Relaxed crystal structures

HgGa2 (P-3m1), relaxed in r2SCAN+rVV10:
{"group": "P-3m1", "cell": {"a": 3.413, "c": 5.916}, "sites": [["Hg", "1a", 0, 0, 0], ["Ga", "2d", "1/3", "2/3", 0.3441]]}

ZnGa2 (P-3m1), relaxed in r2SCAN+rVV10:
{"group": "P-3m1", "cell": {"a": 3.134, "c": 5.865}, "sites": [["Zn", "1a", 0, 0, 0], ["Ga", "2d", "1/3", "2/3", 0.3287]]}

Ag2Hg (Immm), relaxed in r2SCAN+rVV10:
{"group": "Immm", "cell": {"a": 3.012, "b": 8.896, "c": 4.09}, "sites": [["Hg", "2a", 0, 0, 0], ["Ag", "4g", 0, 0.3304, 0]]}

Au2Hg (Immm), relaxed in r2SCAN+rVV10:
{"group": "Immm", "cell": {"a": 3.031, "b": 8.845, "c": 4.114}, "sites": [["Hg", "2a", 0, 0, 0], ["Au", "4g", 0, 0.3316, 0]]}

HgZn2 (Cmcm), relaxed in r2SCAN+rVV10:
{"group": "Cmcm", "cell": {"a": 8.063, "b": 4.667, "c": 5.575}, "sites": [["Hg", "4c", 0, 0.3117, 0.25], ["Zn", "8g", 0.3322, 0.3154, 0.25]]}

HgZn2 (Fd-3m), relaxed in r2SCAN+rVV10:
{"group": "Fd-3m", "origin": 2, "cell": {"a": 7.403}, "sites": [["Zn", "16c", 0, 0, 0], ["Hg", "8b", 0.375, 0.375, 0.375]]}

HgCd2 (P63/mmc), relaxed in r2SCAN+rVV10:
{"group": "P6_3/mmc", "cell": {"a": 2.985, "c": 17.269}, "sites": [["Hg", "2c", "1/3", "2/3", 0.25], ["Cd", "4f", "1/3", "2/3", 0.5831]]}
